Relaxed point defects in Y2La4O6P3Cu3 (Cmcm)

Each is one defect in a periodic cell, named by the atoms that it adds and removes. Nearby atoms may have rearranged, and its site needn't be the most stable one. Unless it was free, the lattice is the bulk crystal's, which may come from another functional.

Y in place of one O atom (Cu18La24O35P18Y13, charge +3), relaxed in r2SCAN:
108
Lattice="-11.927 0 0 -5.9635 10.3383 0 0 0 -14.9393" pbc="T T T"
Y -9.952 3.45 -14.506
O -5.907 1.013 -14.134
O -1.965 1.186 -14.086
O -7.957 4.644 -14.075
O -4.075 4.628 -14.054
O -6.003 7.915 -14.072
O -13.796 8.053 -14.074
O -10.034 8.147 -14.08
O -11.893 4.446 -13.944
Y -6 5.738 -13.521
Y -11.947 9.203 -13.511
La -3.996 2.298 -13.42
La -13.897 5.716 -13.411
La -15.905 9.023 -13.393
La -7.931 9.199 -13.403
La -7.625 2.234 -13.224
La -9.957 6.042 -13.161
Y -12.279 2.267 -13.131
Cu -9.957 1.176 -11.762
P -9.938 3.459 -11.362
P -11.923 0.033 -11.208
P -2.004 3.447 -11.177
P -5.942 3.483 -11.168
Cu -11.929 4.593 -11.171
Cu -7.927 4.624 -11.201
Cu -3.997 4.618 -11.193
P -11.944 6.939 -11.166
P -7.916 6.904 -11.188
P -3.994 6.88 -11.208
Cu -5.963 8.036 -11.188
Cu -13.91 8.053 -11.177
P -13.9 10.319 -11.245
P -9.957 10.336 -11.164
Cu -5.947 1.108 -11.094
Cu -9.958 8.091 -11.054
Cu -2.01 1.141 -11.05
La -7.98 2.278 -9.022
La -4.008 2.297 -8.962
La -13.909 5.74 -8.976
La -9.946 5.728 -8.976
La -15.913 9.217 -9.023
La -7.924 9.171 -8.966
Y -11.932 2.29 -8.914
Y -5.952 5.758 -8.891
Y -11.934 9.2 -8.893
O -5.997 1.059 -8.365
O -10.037 1.22 -8.377
O -1.902 1.196 -8.38
O -11.907 4.477 -8.373
O -7.867 4.638 -8.379
O -13.834 8.09 -8.363
O -10.023 8.072 -8.369
O -4.055 4.649 -8.34
O -5.945 7.945 -8.347
O -7.866 2.236 -6.585
O -4.074 2.22 -6.565
O -11.948 2.369 -6.594
O -13.806 5.672 -6.565
O -10.028 5.687 -6.574
O -5.963 5.821 -6.584
O -15.984 9.139 -6.582
O -7.864 9.127 -6.57
O -11.911 9.275 -6.591
La -9.95 1.149 -5.966
Y -5.975 1.119 -6.039
Y -11.911 4.551 -6.044
La -7.938 4.581 -5.961
La -13.897 8.038 -5.957
Y -5.949 8.013 -6.041
La -1.984 1.136 -5.944
La -3.981 4.585 -5.935
La -9.946 8.036 -5.941
Cu -11.921 2.29 -3.78
Cu -7.924 2.266 -3.781
P -9.954 3.436 -3.791
Cu -13.897 5.715 -3.796
Cu -9.944 5.714 -3.764
Cu -5.946 5.747 -3.787
P -3.986 6.879 -3.76
Cu -15.912 9.141 -3.829
P -5.973 10.286 -3.752
Cu -3.979 2.26 -3.718
P -13.892 3.428 -3.703
P -5.954 3.393 -3.715
P -11.92 6.852 -3.707
P -7.929 6.89 -3.722
Cu -11.91 9.182 -3.727
Cu -7.935 9.158 -3.733
P -13.874 10.324 -3.747
P -9.948 10.326 -3.686
La -9.939 0.999 -1.75
Y -12.022 4.604 -1.654
La -7.843 4.641 -1.669
La -9.945 8.026 -1.556
Y -5.95 1.101 -1.484
La -1.953 1.135 -1.542
La -3.977 4.582 -1.538
La -13.899 8.017 -1.547
Y -5.969 8.014 -1.446
O -4.063 2.224 -0.911
O -13.818 5.662 -0.885
O -5.958 5.824 -0.883
O -16.003 9.131 -0.851
O -7.866 9.139 -0.893
O -11.931 9.264 -0.91
O -11.639 2.444 -0.75
O -10.068 5.413 -0.825
O -8.146 2.294 -0.728

Y in place of one O atom (Cu18La24O35P18Y13, charge +5), loosely relaxed in r2SCAN:
108
Lattice="-11.927 0 0 -5.9635 10.3383 0 0 0 -14.9393" pbc="T T T"
O -12.014 3.807 -14.661
O -10.312 1.4 -14.312
O -5.931 1.046 -14.053
O -1.889 1.193 -14.129
O -8.016 4.612 -14.137
O -4.077 4.653 -14.065
O -5.995 7.953 -14.069
O -13.868 8.092 -14.043
O -10.036 8.178 -14.039
Y -5.998 5.759 -13.517
Y -11.968 9.205 -13.488
La -3.966 2.299 -13.415
La -13.957 5.74 -13.434
La -15.957 9.188 -13.42
La -7.942 9.221 -13.411
La -7.757 2.208 -13.226
La -9.886 6.027 -13.19
Y -12.111 2.175 -13.115
P -9.97 3.46 -11.401
P -4.001 6.889 -11.27
P -0.008 0.003 -11.196
Cu -9.959 1.173 -11.171
P -13.916 3.455 -11.217
P -5.962 3.48 -11.221
Cu -11.94 4.6 -11.229
Cu -7.945 4.616 -11.192
Cu -4.006 4.615 -11.213
P -11.953 6.926 -11.235
P -7.923 6.902 -11.217
Cu -5.968 8.024 -11.209
Cu -13.924 8.057 -11.231
P -13.909 10.324 -11.218
P -3.998 0.007 -11.145
Cu -5.959 1.125 -11.13
Cu -2.005 1.157 -11.053
Cu -9.975 8.094 -11.097
La -7.948 2.302 -8.995
La -4.011 2.3 -8.982
La -9.966 5.739 -8.986
La -13.928 5.758 -9.02
La -15.922 9.185 -9.013
La -7.943 9.182 -8.977
Y -11.95 2.319 -8.893
Y -5.972 5.764 -8.931
Y -11.932 9.22 -8.906
O -10.039 1.229 -8.401
O -1.896 1.214 -8.37
O -11.937 4.505 -8.385
O -7.887 4.652 -8.396
O -4.075 4.665 -8.379
O -5.955 7.942 -8.359
O -13.838 8.104 -8.379
O -10.035 8.057 -8.368
O -6.008 1.08 -8.349
O -4.064 2.233 -6.571
O -7.906 2.254 -6.556
O -11.924 2.408 -6.561
O -13.832 5.683 -6.582
O -6.003 5.82 -6.607
O -7.869 9.142 -6.571
O -16.012 9.185 -6.575
O -11.921 9.294 -6.603
O -10.044 5.651 -6.535
Y -11.962 4.588 -6.066
Y -5.967 8.014 -6.062
Y -5.972 1.137 -6.036
La -9.975 1.16 -5.968
La -7.939 4.599 -5.979
La -4.008 4.602 -5.976
La -13.907 8.053 -5.983
La -9.963 8.052 -5.951
La -1.985 1.149 -5.942
Cu -13.937 5.752 -3.893
Cu -15.934 9.147 -3.888
P -7.916 0.001 -3.776
Cu -7.948 2.293 -3.753
Cu -4.004 2.287 -3.765
P -5.97 3.422 -3.756
Cu -9.959 5.708 -3.773
Cu -5.949 5.779 -3.844
P -11.94 6.899 -3.757
P -7.947 6.907 -3.752
P -4.003 6.899 -3.808
Cu -11.92 9.212 -3.756
Cu -7.947 9.171 -3.764
P -4.005 0.007 -3.707
P -13.911 3.454 -3.7
P -5.987 10.314 -3.678
Cu -11.946 2.303 -3.602
P -9.997 3.437 -3.401
La -9.832 0.852 -1.771
Y -12.12 4.841 -1.8
La -7.732 4.709 -1.736
La -2.097 1.085 -1.566
La -3.979 4.605 -1.547
La -9.982 8.03 -1.511
Y -5.991 8.039 -1.455
La -13.912 8.051 -1.542
Y -5.997 1.145 -1.418
O -4.092 2.243 -0.898
O -13.882 5.769 -0.88
O -5.937 5.862 -0.875
O -15.998 9.06 -0.875
O -7.91 9.128 -0.902
O -11.96 9.292 -0.874
O -7.96 2.251 -0.81
O -10.179 5.653 -0.778
Y -9.895 3.498 -0.056

Y in place of one O atom (Cu18La24O35P18Y13, charge -1, atomic moments summing to 1.3 μB), loosely relaxed in r2SCAN:
108
Lattice="-11.927 0 0 -5.9635 10.3383 0 0 0 -14.9393" pbc="T T T"
Y -9.905 3.379 -14.729
O -5.867 0.977 -14.11
O -1.995 1.062 -14.065
O -7.948 4.583 -14.061
O -5.982 7.939 -14.065
O -13.795 8.073 -14.052
O -10.07 8.168 -14.086
O -11.838 4.521 -13.994
O -4.153 4.683 -14.011
Y -6.046 5.761 -13.527
Y -11.943 9.194 -13.506
La -3.947 2.328 -13.432
La -13.904 5.674 -13.418
La -15.909 9.018 -13.389
La -7.952 9.164 -13.414
Y -12.306 2.366 -13.29
La -7.594 2.273 -13.238
La -9.945 5.954 -13.242
Cu -9.979 1.215 -11.881
P -11.914 0.051 -11.185
P -9.948 3.454 -11.226
Cu -11.929 4.598 -11.196
Cu -7.926 4.619 -11.172
Cu -3.997 4.626 -11.195
P -7.911 6.896 -11.159
P -3.992 6.89 -11.168
Cu -5.963 8.047 -11.183
Cu -13.899 8.061 -11.185
P -13.906 10.335 -11.213
Cu -5.935 1.104 -11.104
Cu -1.997 1.147 -11.11
P -1.995 3.448 -11.149
P -5.936 3.479 -11.111
P -11.938 6.93 -11.139
Cu -9.953 8.071 -11.104
P -9.946 10.328 -11.139
La -7.982 2.276 -9.04
La -3.993 2.297 -8.974
La -13.905 5.738 -8.989
La -9.952 5.725 -8.986
La -15.914 9.229 -9.043
La -7.927 9.179 -8.983
Y -11.921 2.306 -8.936
Y -5.955 5.759 -8.903
Y -11.925 9.201 -8.902
O -10.039 1.212 -8.363
O -7.861 4.646 -8.356
O -13.826 8.092 -8.352
O -5.973 1.051 -8.34
O -1.892 1.198 -8.349
O -11.918 4.488 -8.335
O -4.055 4.651 -8.326
O -5.95 7.945 -8.342
O -10.02 8.077 -8.336
O -7.866 2.239 -6.606
O -4.066 2.225 -6.572
O -11.933 2.375 -6.592
O -13.812 5.675 -6.574
O -10.027 5.673 -6.58
O -5.959 5.824 -6.595
O -15.991 9.136 -6.603
O -7.857 9.129 -6.58
O -11.91 9.268 -6.595
La -9.942 1.144 -5.959
Y -5.971 1.115 -6.029
Y -11.917 4.556 -6.026
La -7.933 4.582 -5.952
La -13.894 8.04 -5.955
Y -5.953 8.013 -6.041
La -1.976 1.139 -5.931
La -3.978 4.581 -5.926
La -9.938 8.03 -5.926
Cu -11.915 2.297 -3.76
Cu -7.913 2.262 -3.75
P -9.94 3.423 -3.781
P -5.948 3.397 -3.751
Cu -13.908 5.72 -3.77
Cu -5.945 5.745 -3.766
P -3.99 6.883 -3.774
Cu -15.914 9.144 -3.822
P -13.873 10.32 -3.805
P -5.976 10.287 -3.763
Cu -3.975 2.257 -3.699
P -13.889 3.437 -3.71
Cu -9.95 5.697 -3.728
P -11.926 6.84 -3.732
P -7.93 6.889 -3.745
Cu -11.906 9.176 -3.714
Cu -7.942 9.165 -3.706
P -9.95 10.324 -3.735
La -9.925 0.979 -1.74
La -7.85 4.652 -1.653
La -1.938 1.174 -1.495
Y -12.101 4.601 -1.527
La -3.969 4.564 -1.49
La -13.908 8.042 -1.537
La -9.935 7.984 -1.527
Y -5.996 1.114 -1.443
Y -5.985 8.016 -1.429
O -4.119 2.205 -0.929
O -10.08 5.465 -0.853
O -13.875 5.781 -0.884
O -5.929 5.853 -0.878
O -7.896 9.134 -0.922
O -11.953 9.261 -0.926
O -11.706 2.402 -0.774
O -15.994 9.098 -0.844
O -8.017 2.206 -0.739

Y in place of one O atom (Cu18La24O35P18Y13, charge -3), relaxed in r2SCAN:
108
Lattice="-11.927 0 0 -5.9635 10.3383 0 0 0 -14.9393" pbc="T T T"
Y -9.906 3.377 -14.741
O -5.873 0.955 -14.113
O -2.012 1.017 -14.062
O -13.81 8.103 -14.052
O -10.058 8.189 -14.086
O -11.8 4.516 -13.973
O -7.984 4.58 -14.03
O -4.155 4.709 -13.982
O -5.983 7.939 -14.047
La -3.952 2.347 -13.452
Y -6.062 5.748 -13.533
Y -11.945 9.191 -13.521
La -13.913 5.663 -13.428
La -15.91 9.02 -13.389
La -7.961 9.15 -13.414
Y -12.362 2.387 -13.331
La -7.572 2.29 -13.249
La -9.943 5.956 -13.248
Cu -9.99 1.239 -11.93
P -7.945 0.007 -11.2
P -11.91 0.056 -11.179
P -9.949 3.454 -11.185
Cu -11.929 4.601 -11.204
Cu -7.929 4.622 -11.178
Cu -3.998 4.632 -11.2
P -3.989 6.896 -11.153
Cu -13.896 8.067 -11.192
Cu -5.962 8.05 -11.178
Cu -5.932 1.107 -11.111
Cu -1.996 1.15 -11.12
P -5.936 3.486 -11.094
P -1.997 3.452 -11.147
P -11.938 6.933 -11.145
P -7.913 6.896 -11.145
Cu -9.953 8.072 -11.102
P -9.945 10.33 -11.123
La -7.982 2.282 -9.044
La -3.989 2.297 -8.978
La -13.903 5.739 -8.988
La -9.949 5.723 -8.985
La -15.91 9.231 -9.048
La -7.926 9.188 -8.982
Y -11.914 2.312 -8.946
Y -5.95 5.761 -8.907
Y -11.922 9.207 -8.902
O -10.037 1.208 -8.366
O -7.855 4.65 -8.351
O -5.964 1.051 -8.333
O -1.887 1.202 -8.347
O -11.917 4.497 -8.334
O -4.049 4.652 -8.325
O -5.952 7.95 -8.345
O -13.82 8.091 -8.349
O -10.018 8.077 -8.333
O -7.864 2.24 -6.619
O -4.059 2.23 -6.582
O -11.928 2.38 -6.613
O -13.803 5.674 -6.577
O -10.026 5.677 -6.585
O -5.955 5.827 -6.611
O -15.989 9.139 -6.614
O -7.853 9.126 -6.586
O -11.911 9.266 -6.598
La -9.941 1.144 -5.961
Y -5.963 1.119 -6.027
Y -11.91 4.553 -6.018
La -13.889 8.035 -5.952
Y -5.951 8.013 -6.041
La -1.966 1.142 -5.926
La -7.921 4.582 -5.949
La -3.976 4.58 -5.921
La -9.935 8.03 -5.918
Cu -7.91 2.261 -3.757
P -9.936 3.418 -3.801
P -5.945 3.395 -3.787
Cu -13.91 5.719 -3.758
Cu -5.942 5.739 -3.756
P -7.925 6.887 -3.762
P -3.99 6.88 -3.793
Cu -15.915 9.141 -3.83
P -13.871 10.32 -3.824
P -9.946 10.322 -3.759
P -5.976 10.292 -3.784
Cu -11.91 2.3 -3.719
Cu -3.973 2.253 -3.699
P -13.885 3.437 -3.72
Cu -9.944 5.688 -3.705
P -11.922 6.831 -3.728
Cu -11.901 9.174 -3.716
Cu -7.939 9.165 -3.697
La -9.907 0.962 -1.764
La -7.816 4.639 -1.658
La -1.923 1.204 -1.478
La -3.96 4.528 -1.463
Y -12.152 4.582 -1.485
La -9.925 7.966 -1.53
La -13.905 8.06 -1.539
Y -6.02 1.129 -1.436
Y -5.991 8.011 -1.42
O -4.13 2.161 -0.949
O -13.922 5.83 -0.884
O -5.923 5.874 -0.862
O -7.893 9.117 -0.924
O -11.951 9.256 -0.936
O -10.072 5.409 -0.85
O -16.019 9.099 -0.839
O -8.082 2.218 -0.726
O -11.677 2.358 -0.713

Y in place of one O atom (Cu18La24O35P18Y13, charge +2, atomic moments summing to 0.8 μB), relaxed in r2SCAN:
108
Lattice="-11.927 0 0 -5.9635 10.3383 0 0 0 -14.9393" pbc="T T T"
Y -9.944 3.362 -14.6
O -5.895 1.007 -14.111
O -1.984 1.169 -14.074
O -7.917 4.639 -14.076
O -6.003 7.918 -14.065
O -13.794 8.055 -14.071
O -10.033 8.146 -14.092
O -11.913 4.443 -13.965
O -4.073 4.628 -14.048
Y -5.992 5.742 -13.511
Y -11.936 9.194 -13.507
La -3.994 2.299 -13.412
La -13.89 5.719 -13.406
La -15.904 9.024 -13.386
La -7.944 9.186 -13.398
Y -12.291 2.299 -13.157
La -7.617 2.26 -13.226
La -9.955 5.956 -13.218
Cu -9.963 1.183 -11.807
P -9.937 3.455 -11.33
P -11.923 0.041 -11.202
P -2.007 3.448 -11.169
P -5.938 3.48 -11.159
Cu -11.929 4.591 -11.168
Cu -7.922 4.624 -11.187
Cu -3.996 4.624 -11.189
P -11.941 6.934 -11.157
P -7.913 6.9 -11.172
P -3.993 6.886 -11.204
Cu -5.962 8.042 -11.189
Cu -13.904 8.057 -11.178
P -13.904 10.324 -11.244
P -9.958 10.328 -11.163
Cu -5.947 1.105 -11.096
Cu -2.011 1.142 -11.058
Cu -9.955 8.076 -11.087
La -7.984 2.278 -9.025
La -4.005 2.295 -8.966
La -13.906 5.744 -8.981
La -9.947 5.73 -8.987
La -15.915 9.22 -9.03
La -7.93 9.17 -8.974
Y -11.925 2.292 -8.923
Y -5.955 5.762 -8.897
Y -11.927 9.197 -8.899
O -5.992 1.057 -8.363
O -10.034 1.217 -8.37
O -1.899 1.199 -8.376
O -11.911 4.479 -8.369
O -7.863 4.636 -8.372
O -13.831 8.093 -8.361
O -10.023 8.073 -8.353
O -4.056 4.649 -8.339
O -5.945 7.948 -8.344
O -7.868 2.235 -6.585
O -4.071 2.222 -6.567
O -11.944 2.372 -6.595
O -13.807 5.673 -6.566
O -10.027 5.683 -6.577
O -5.964 5.825 -6.587
O -15.983 9.141 -6.588
O -7.863 9.127 -6.573
O -11.913 9.275 -6.591
La -9.952 1.148 -5.959
Y -5.974 1.118 -6.039
Y -11.911 4.553 -6.046
La -7.936 4.582 -5.958
La -13.897 8.041 -5.957
Y -5.948 8.017 -6.04
La -1.981 1.135 -5.943
La -3.984 4.586 -5.934
La -9.946 8.035 -5.935
Cu -11.922 2.293 -3.769
Cu -7.922 2.269 -3.781
P -9.952 3.435 -3.774
Cu -13.901 5.719 -3.795
Cu -5.949 5.75 -3.779
P -3.988 6.883 -3.762
Cu -15.914 9.144 -3.823
P -13.878 10.325 -3.754
P -5.974 10.288 -3.751
Cu -3.981 2.261 -3.714
P -13.895 3.431 -3.706
P -5.954 3.399 -3.721
Cu -9.945 5.712 -3.749
P -11.922 6.853 -3.705
P -7.931 6.89 -3.72
Cu -11.912 9.185 -3.725
Cu -7.938 9.162 -3.724
P -9.951 10.327 -3.693
La -9.934 1.005 -1.739
Y -12.04 4.611 -1.634
La -7.84 4.639 -1.642
Y -5.969 1.117 -1.464
La -1.945 1.147 -1.529
La -3.98 4.581 -1.533
La -13.9 8.028 -1.545
La -9.947 8.023 -1.544
Y -5.97 8.021 -1.44
O -4.07 2.232 -0.905
O -13.837 5.685 -0.884
O -5.944 5.839 -0.88
O -7.864 9.138 -0.894
O -11.937 9.271 -0.909
O -8.047 2.27 -0.759
O -11.736 2.433 -0.769
O -10.075 5.437 -0.838
O -16.003 9.132 -0.847

Y in place of one O atom (Cu18La24O35P18Y13, charge +4, atomic moments summing to 0.5 μB), relaxed in r2SCAN:
108
Lattice="-11.927 0 0 -5.9635 10.3383 0 0 0 -14.9393" pbc="T T T"
O -10.259 1.47 -14.255
O -11.847 4.126 -14.306
O -8.115 4.55 -14.179
O -5.955 1.051 -14.056
O -1.845 1.244 -14.119
O -4.079 4.653 -14.058
O -5.993 7.94 -14.054
O -13.859 8.079 -14.046
O -10.045 8.126 -14.047
Y -6.002 5.751 -13.497
Y -11.962 9.203 -13.493
La -3.976 2.294 -13.412
La -13.926 5.714 -13.422
La -15.952 9.164 -13.398
La -7.952 9.214 -13.406
La -7.83 2.222 -13.273
La -9.975 5.914 -13.261
Y -12.06 2.229 -13.078
P -4.01 6.882 -11.261
Cu -9.961 1.15 -11.155
Cu -5.972 1.127 -11.161
P -9.972 3.441 -11.213
P -5.978 3.476 -11.247
P -2.003 3.451 -11.203
Cu -11.949 4.595 -11.163
Cu -7.957 4.61 -11.195
Cu -4.019 4.612 -11.221
P -11.958 6.922 -11.224
P -7.949 6.885 -11.246
Cu -13.93 8.047 -11.23
Cu -5.986 8.011 -11.217
P -13.912 10.315 -11.233
P -9.971 10.336 -11.169
P -5.978 10.336 -11.202
Cu -2.008 1.152 -11.073
Cu -9.979 8.073 -11.144
La -7.959 2.297 -8.992
La -4.008 2.296 -8.99
La -9.965 5.736 -8.986
La -13.935 5.753 -9.008
La -15.926 9.181 -9.001
La -7.953 9.181 -8.988
Y -11.935 2.328 -8.898
Y -5.978 5.764 -8.927
Y -11.935 9.215 -8.92
O -5.994 1.07 -8.359
O -10.04 1.202 -8.382
O -1.896 1.211 -8.38
O -11.952 4.52 -8.37
O -7.875 4.652 -8.382
O -4.085 4.659 -8.378
O -5.967 7.942 -8.36
O -13.841 8.102 -8.378
O -10.036 8.072 -8.372
O -4.066 2.231 -6.581
O -7.893 2.256 -6.562
O -11.919 2.411 -6.585
O -13.837 5.692 -6.57
O -5.992 5.826 -6.597
O -16.013 9.169 -6.567
O -7.876 9.15 -6.581
O -11.917 9.287 -6.611
O -10.045 5.661 -6.542
Y -11.959 4.58 -6.053
Y -5.979 8.023 -6.062
Y -5.971 1.13 -6.049
La -9.978 1.171 -5.955
La -7.944 4.6 -5.973
La -4.005 4.593 -5.978
La -13.905 8.065 -5.986
La -9.955 8.058 -5.962
La -1.97 1.166 -5.944
Cu -13.94 5.756 -3.899
Cu -5.942 5.779 -3.855
Cu -15.933 9.143 -3.897
Cu -7.924 2.282 -3.762
Cu -3.989 2.286 -3.763
P -5.952 3.42 -3.756
Cu -9.946 5.732 -3.784
P -11.942 6.905 -3.764
P -4 6.9 -3.787
Cu -11.915 9.215 -3.755
Cu -7.945 9.18 -3.765
P -13.878 10.331 -3.783
P -3.998 0.012 -3.718
P -13.908 3.459 -3.724
P -7.933 6.92 -3.746
P -5.984 10.311 -3.711
Cu -11.927 2.315 -3.451
P -9.948 3.451 -3.513
La -9.848 0.833 -1.784
La -7.727 4.714 -1.756
Y -12.13 4.863 -1.838
La -2.081 1.089 -1.557
La -3.984 4.596 -1.543
La -13.911 8.045 -1.533
La -9.973 8.041 -1.526
Y -5.997 1.14 -1.421
Y -5.992 8.029 -1.441
O -4.095 2.252 -0.888
O -13.879 5.737 -0.878
O -10.145 5.666 -0.885
O -5.953 5.851 -0.853
O -16.006 9.061 -0.86
O -7.893 9.125 -0.88
O -11.964 9.287 -0.876
O -7.95 2.235 -0.849
Y -9.972 3.448 -0.298

Y in place of one O atom (Cu18La24O35P18Y13, charge -2, atomic moments summing to 0.3 μB), loosely relaxed in r2SCAN:
108
Lattice="-11.927 0 0 -5.9635 10.3383 0 0 0 -14.9393" pbc="T T T"
Y -9.928 3.388 -14.737
O -5.865 0.956 -14.106
O -2.013 1.062 -14.059
O -10.043 8.175 -14.081
O -11.833 4.502 -13.979
O -8.003 4.617 -14.031
O -4.081 4.716 -13.996
O -5.989 7.925 -14.048
O -13.809 8.083 -14.049
La -3.982 2.342 -13.453
Y -6.033 5.713 -13.539
Y -11.942 9.189 -13.521
La -13.885 5.689 -13.42
La -15.916 9.013 -13.383
La -7.949 9.168 -13.411
La -7.578 2.293 -13.255
Y -12.329 2.357 -13.275
La -9.959 5.958 -13.234
Cu -9.979 1.231 -11.936
P -7.949 0.015 -11.211
P -11.91 0.058 -11.184
P -9.949 3.453 -11.206
P -1.993 3.453 -11.156
Cu -11.928 4.601 -11.192
Cu -7.929 4.626 -11.19
Cu -3.988 4.634 -11.203
P -3.986 6.899 -11.16
Cu -5.964 8.049 -11.182
Cu -13.896 8.076 -11.183
Cu -5.937 1.112 -11.108
Cu -1.999 1.152 -11.116
P -5.932 3.492 -11.105
P -11.938 6.938 -11.139
P -7.916 6.901 -11.149
Cu -9.954 8.08 -11.095
P -9.947 10.337 -11.129
La -7.979 2.28 -9.043
La -3.996 2.298 -8.977
La -13.903 5.748 -8.984
La -9.952 5.725 -8.98
La -15.916 9.232 -9.045
La -7.924 9.188 -8.978
Y -11.914 2.308 -8.942
Y -5.95 5.758 -8.907
Y -11.923 9.207 -8.896
O -10.034 1.21 -8.367
O -1.892 1.203 -8.35
O -7.861 4.649 -8.353
O -5.968 1.052 -8.336
O -11.923 4.494 -8.337
O -4.045 4.651 -8.328
O -5.95 7.948 -8.347
O -13.825 8.1 -8.349
O -10.019 8.083 -8.336
O -7.865 2.231 -6.616
O -4.057 2.23 -6.58
O -11.93 2.376 -6.61
O -13.803 5.678 -6.578
O -10.027 5.681 -6.577
O -5.959 5.827 -6.61
O -15.982 9.14 -6.604
O -7.852 9.122 -6.583
O -11.916 9.268 -6.593
Y -5.961 1.121 -6.027
La -9.944 1.154 -5.962
Y -11.911 4.553 -6.023
Y -5.945 8.01 -6.045
La -1.971 1.136 -5.931
La -7.927 4.577 -5.948
La -3.978 4.585 -5.923
La -13.893 8.032 -5.949
La -9.938 8.035 -5.922
P -9.937 3.418 -3.794
P -5.947 3.39 -3.779
Cu -13.911 5.715 -3.762
Cu -5.947 5.735 -3.763
P -7.929 6.878 -3.753
P -3.992 6.874 -3.789
Cu -15.918 9.135 -3.833
P -13.879 10.318 -3.807
P -9.944 10.32 -3.758
P -5.977 10.284 -3.779
Cu -11.914 2.298 -3.73
Cu -7.914 2.258 -3.749
Cu -3.973 2.251 -3.701
P -13.889 3.433 -3.725
Cu -9.946 5.689 -3.712
P -11.925 6.836 -3.72
Cu -11.907 9.18 -3.708
Cu -7.94 9.154 -3.71
La -9.932 0.966 -1.76
La -7.806 4.629 -1.646
La -1.93 1.167 -1.498
La -3.989 4.54 -1.486
Y -12.115 4.603 -1.524
La -13.894 8.043 -1.537
La -9.938 7.975 -1.537
Y -6.009 1.162 -1.423
Y -5.99 8.01 -1.426
O -4.055 2.154 -0.947
O -13.897 5.781 -0.881
O -5.917 5.88 -0.865
O -7.893 9.12 -0.918
O -11.951 9.262 -0.934
O -10.078 5.429 -0.849
O -16.008 9.086 -0.846
O -8.128 2.193 -0.727
O -11.709 2.374 -0.721

Y in place of one P atom (Cu18La24O36P17Y13, charge +2), loosely relaxed in r2SCAN:
108
Lattice="-11.927 0 0 -5.9635 10.3383 0 0 0 -14.9393" pbc="T T T"
O -11.924 4.786 -14.23
O -4.057 4.595 -14.057
O -5.96 7.901 -14.101
O -13.79 8.087 -14.104
O -10.045 8.089 -14.104
O -5.972 1.065 -14.043
O -7.869 4.579 -14.048
O -10.39 1.074 -13.861
O -1.643 1.133 -13.924
Y -11.956 2.699 -13.8
Y -5.97 5.694 -13.529
La -15.812 9.011 -13.47
La -8.03 9.024 -13.481
Y -11.924 9.204 -13.529
La -7.996 2.24 -13.358
La -3.967 2.255 -13.397
La -13.93 5.779 -13.439
La -9.919 5.775 -13.439
Y -11.937 0.442 -12.065
P -13.838 3.411 -11.28
P -9.98 3.407 -11.274
Cu -5.96 8.075 -11.313
Cu -5.973 1.1 -11.202
P -5.95 3.419 -11.207
Cu -11.916 4.576 -11.184
Cu -7.934 4.577 -11.216
Cu -3.988 4.583 -11.218
P -3.993 6.847 -11.216
P -11.921 6.886 -11.214
P -7.914 6.852 -11.216
Cu -13.891 8.004 -11.16
Cu -9.956 7.999 -11.168
P -13.88 10.266 -11.202
P -9.976 10.256 -11.218
Cu -2.239 1.242 -10.919
Cu -9.785 1.199 -10.821
La -13.897 5.727 -8.985
La -9.939 5.727 -8.986
La -15.917 9.163 -8.99
La -7.924 9.156 -8.99
La -7.861 2.332 -8.916
La -4.051 2.325 -8.908
Y -5.959 5.771 -8.91
Y -11.924 9.179 -8.888
Y -11.914 2.319 -8.844
O -9.954 1.246 -8.352
O -1.932 1.227 -8.373
O -5.96 7.949 -8.356
O -13.828 8.075 -8.365
O -10.01 8.084 -8.367
O -5.952 1.03 -8.308
O -11.92 4.504 -8.341
O -4.064 4.648 -8.348
O -7.85 4.656 -8.348
O -11.921 2.377 -6.573
O -13.822 5.681 -6.576
O -10.022 5.687 -6.577
O -5.96 5.842 -6.599
O -15.993 9.144 -6.576
O -7.851 9.137 -6.586
O -11.927 9.259 -6.578
O -7.824 2.251 -6.54
O -4.082 2.254 -6.543
Y -5.952 1.104 -5.971
Y -11.918 4.571 -6.012
Y -5.954 8.016 -6.017
La -9.936 1.157 -5.923
La -1.975 1.15 -5.929
La -7.928 4.609 -5.914
La -3.987 4.617 -5.91
La -13.911 8.033 -5.94
La -9.938 8.043 -5.94
P -13.901 3.451 -3.757
P -9.95 3.451 -3.753
Cu -13.91 5.734 -3.765
Cu -9.933 5.732 -3.767
P -11.923 6.87 -3.751
P -7.916 6.896 -3.75
Cu -15.919 9.175 -3.754
Cu -11.92 9.214 -3.754
Cu -7.923 9.174 -3.754
P -7.937 0.009 -3.736
P -3.984 0.009 -3.742
Cu -11.922 2.317 -3.724
Cu -7.936 2.278 -3.737
Cu -3.984 2.277 -3.737
P -5.963 3.401 -3.684
Cu -5.958 5.737 -3.712
P -4.007 6.899 -3.749
P -5.961 10.318 -3.718
La -9.989 1.113 -1.551
La -1.952 1.121 -1.555
Y -11.921 4.721 -1.609
La -13.891 8.045 -1.605
La -9.953 8.045 -1.608
La -7.945 4.558 -1.537
La -3.982 4.573 -1.546
Y -5.957 7.988 -1.473
Y -5.973 1.131 -1.417
O -11.929 2.538 -1.012
O -13.89 5.72 -0.953
O -9.959 5.72 -0.949
O -5.97 5.799 -0.887
O -15.971 9.105 -0.905
O -7.873 9.108 -0.908
O -11.922 9.306 -0.893
O -7.97 2.145 -0.814
O -3.993 2.161 -0.842
